Relaxed surfaces of TiCa2O4 (Fd-3m)

Miller indices refer to the conventional cell with roughly a = 9.1 Å. A slab's termination, or an adsorbate's site, needn't be the most stable one. Unless it was free, the lattice is the bulk crystal's, which may come from another functional.

A (100) slab (12 Ca, 24 O and 6 Ti atoms), relaxed in r2SCAN:
42
Lattice="6.4273 0 0 0 6.4273 0 0 0 28.7882" pbc="T T F"
O 0.291 2.602 7.619
O 2.944 1.989 7.955
Ca 4.737 3.113 8.056
Ti 1.559 2.751 8.802
O 1.655 4.569 9.531
Ca 3.191 0.085 9.564
O 4.769 4.499 9.849
Ca 6.289 6.221 9.883
O 1.44 1.34 10.033
O 4.869 1.675 9.982
Ti 4.846 3.099 11.103
Ca 1.711 4.65 11.924
O 3.302 3.05 12.106
O 6.408 3.109 12.075
O 3.379 6.262 12.073
O 6.342 6.205 12.156
Ca 1.626 1.362 12.26
Ti 4.832 6.287 13.219
O 4.842 1.412 14.222
Ca 0.014 3.178 14.368
Ca 3.228 3.178 14.42
O 1.621 4.84 14.413
O 4.834 4.84 14.375
O 1.628 1.412 14.566
Ti 1.618 6.287 15.57
Ca 4.84 1.362 16.529
O 3.128 6.205 16.632
O 0.088 3.05 16.682
O 3.194 3.109 16.713
O 0.165 6.262 16.716
Ca 4.925 4.65 16.865
Ti 1.632 3.099 17.685
O 4.654 1.34 18.755
O 1.656 1.675 18.806
O 1.555 4.499 18.939
Ca 3.075 6.221 18.905
Ca 6.405 0.085 19.224
O 4.868 4.569 19.257
Ti 4.773 2.751 19.986
Ca 1.524 3.113 20.733
O 6.158 1.989 20.834
O 3.505 2.602 21.169

A (100) slab (12 Ca, 24 O and 6 Ti atoms), relaxed in r2SCAN:
42
Lattice="6.4273 0 0 0 6.4273 0 0 0 28.6543" pbc="T T F"
O 0.239 3.994 7.78
O 2.975 3.994 7.78
Ca 4.82 3.006 8.007
Ti 1.607 3.433 8.746
O 1.607 1.575 9.405
Ca 3.281 6.155 9.645
Ca 6.36 6.155 9.645
O 4.82 1.566 9.772
O 4.82 4.404 9.963
O 1.607 4.783 10.027
Ti 4.82 2.966 11.052
Ca 1.607 1.464 11.821
O 3.264 3.013 12.033
O 6.377 3.013 12.033
O 3.338 6.308 12.02
O 6.303 6.308 12.02
Ca 1.607 4.76 12.24
Ti 4.82 6.238 13.124
O 4.82 4.68 14.118
O 4.82 1.238 14.304
Ca 0 2.894 14.327
Ca 3.214 2.894 14.327
O 1.607 1.238 14.35
O 1.607 4.68 14.536
Ti 1.607 6.238 15.531
Ca 4.82 4.76 16.414
O 0.051 3.013 16.621
O 3.163 3.013 16.621
O 0.124 6.308 16.634
O 3.09 6.308 16.634
Ca 4.82 1.464 16.834
Ti 1.607 2.966 17.603
O 4.82 4.783 18.627
O 1.607 4.404 18.692
O 1.607 1.566 18.882
Ca 0.068 6.155 19.009
Ca 3.146 6.155 19.009
O 4.82 1.575 19.249
Ti 4.82 3.433 19.908
Ca 1.607 3.006 20.647
O 3.452 3.994 20.874
O 6.188 3.994 20.874

A (211) slab (24 Ca, 48 O and 12 Ti atoms), relaxed in r2SCAN:
84
Lattice="6.4273 0 0 0 15.7436 0 0 0 26.2617" pbc="T T F"
O 4.535 14.819 6.916
Ca 3.399 0.994 7.209
O 4.051 12.001 7.68
O 4.592 2.6 7.779
Ti 4.655 13.752 8.251
O 5.213 9.249 8.524
Ca 1.711 12.548 8.472
O 1.79 1.702 8.586
Ca 0.803 8.252 8.632
O 2.335 10.026 8.938
Ti 4.193 10.633 8.91
Ca 3.101 3.622 8.95
O 6.362 13.843 9.008
O 2.463 6.529 9.235
O 3.133 14.166 9.25
Ca 6.183 2.645 9.261
O 6.264 6.59 9.649
Ca 1.67 0.074 10.062
Ca 4.297 7.361 10.14
O 1.329 4.074 10.318
O 4.665 11.651 10.341
Ti 1.275 5.869 10.441
O 4.672 4.06 10.54
O 1.609 11.91 10.593
Ti 1.902 10.131 10.812
O 0.394 9.24 11.033
O 6.306 1.19 11.17
O 3.345 1.099 11.295
O 3.388 9.16 11.339
Ca 6.404 13.265 11.3
Ca 3.182 13.278 11.463
Ca 1.682 2.522 11.994
O 1.656 6.57 12.126
Ti 4.834 0.619 12.168
Ti 4.782 4.543 12.228
O 4.71 6.412 12.3
Ca 4.96 10.505 12.295
O 1.569 14.53 12.337
O 4.837 14.512 12.271
Ca 6.418 7.834 12.951
O 3.285 3.878 13.095
O 6.361 4.028 13.094
O 3.147 11.715 13.167
O 0.071 11.866 13.166
Ca 3.205 7.91 13.31
O 4.783 1.214 13.924
O 1.624 1.232 13.99
Ca 1.746 5.239 13.967
O 1.497 9.332 13.961
Ti 1.568 11.2 14.034
O 4.87 9.173 14.136
Ti 1.621 15.125 14.094
Ca 4.896 13.221 14.267
Ca 6.396 2.466 14.799
O 0.174 6.584 14.923
Ca 3.19 2.479 14.961
O 0.131 14.644 14.966
O 3.093 14.553 15.092
O 3.608 6.503 15.228
Ti 5.115 5.613 15.45
O 4.823 3.834 15.669
O 1.459 11.684 15.721
Ti 4.488 9.875 15.821
O 1.451 4.092 15.921
O 4.543 11.67 15.943
Ca 1.084 8.382 16.122
Ca 4.884 15.669 16.199
O 3.05 9.153 16.613
O 6.346 1.578 17.012
O 5.677 9.215 17.027
Ca 2.97 13.098 17
O 3.148 1.901 17.254
O 5.549 5.718 17.323
Ca 6.315 12.121 17.311
Ti 0.98 5.11 17.351
Ca 4.016 7.492 17.63
O 1.999 6.495 17.738
O 5.004 14.041 17.676
Ca 4.924 3.195 17.79
Ti 1.441 1.991 18.011
O 1.378 13.143 18.483
O 0.837 3.743 18.582
Ca 0.185 14.75 19.053
O 1.322 0.925 19.346

A (210) slab (24 Ca, 48 O and 12 Ti atoms), relaxed in r2SCAN with the first 34 atoms held:
84
Lattice="9.0896 0 0 -4.5448 10.1624 0 0 0 27.2149" pbc="T T F"
O 4.612 3.019 11.485
O -2.205 8.22 11.545
Ca 2.272 3.049 11.575
O 2.205 8.04 11.605
Ca 4.545 8.13 11.575
O -0.067 3.079 11.665
Ti 1.136 6.606 12.083
O -0.067 10.133 12.501
Ca 6.817 0 12.591
O -2.205 4.991 12.621
Ca 4.545 5.081 12.591
O 2.205 5.171 12.561
O 0.067 0.03 12.681
Ti -1.136 3.557 13.099
O 0.067 7.084 13.518
O 2.205 1.943 13.637
Ca 4.545 2.032 13.607
O 6.884 2.122 13.578
Ca -2.272 7.114 13.607
O 4.478 7.144 13.697
Ti 1.136 0.508 14.116
O -0.067 4.035 14.534
Ca 2.272 4.065 14.624
Ca 0 9.146 14.624
O -2.339 9.236 14.594
O 4.612 4.095 14.714
O 2.339 9.056 14.654
Ti 3.409 7.622 15.132
O 0.067 0.986 15.55
Ca 6.817 1.016 15.64
Ca 0 6.097 15.64
O 2.339 6.187 15.61
O 4.478 1.046 15.73
O -2.339 6.008 15.67
O 4.187 6.779 7.548
O -2.554 9.19 7.453
Ca -0.619 7.946 7.991
Ti 5.407 8.052 8.241
Ca 5.112 4.75 8.29
O 1.548 7.456 8.385
Ca 2.727 1.182 8.482
O -2.382 6.746 8.529
O 4.739 2.441 8.667
O 0.886 2.241 8.841
O 2.545 4.762 8.769
Ti 2.952 6.429 8.96
Ca 0.194 4.152 9.298
O 4.332 8.986 9.438
O -0.338 9.503 9.519
O 6.822 3.969 9.582
Ca 1.918 9.277 9.553
Ti 5.773 2.552 10.127
O 4.427 6.197 10.291
Ca 0.036 1.072 10.45
O 6.797 1.073 10.511
Ca -2.042 6.036 10.611
O 0.202 6.102 10.635
O 2.323 0.901 10.754
Ti -1.184 9.676 11.146
Ti 5.715 4.603 16.046
O 6.793 3.247 16.5
O 0.069 8.037 16.622
O 4.504 8.068 16.568
O 2.284 2.934 16.735
Ca -2.198 8.341 16.707
Ca -0.08 3.025 16.781
Ti 3.422 1.522 17.188
Ca 9.037 0.037 17.646
O 2.263 0.233 17.658
O 4.827 4.849 17.663
Ca 2.506 4.85 17.779
O 0.159 5.277 17.823
O 2.239 9.456 17.814
Ti 1.339 7.906 18.016
Ca 4.758 6.852 18.51
O 7.852 1.719 18.57
O 4.582 1.911 18.573
O -2.214 7.158 18.559
O 2.622 6.785 18.683
Ca 6.423 3.493 18.772
Ti -0.809 6.251 19.147
Ca 6.08 0.537 19.368
O 0.306 7.888 19.496
O -1.559 5.013 20.111
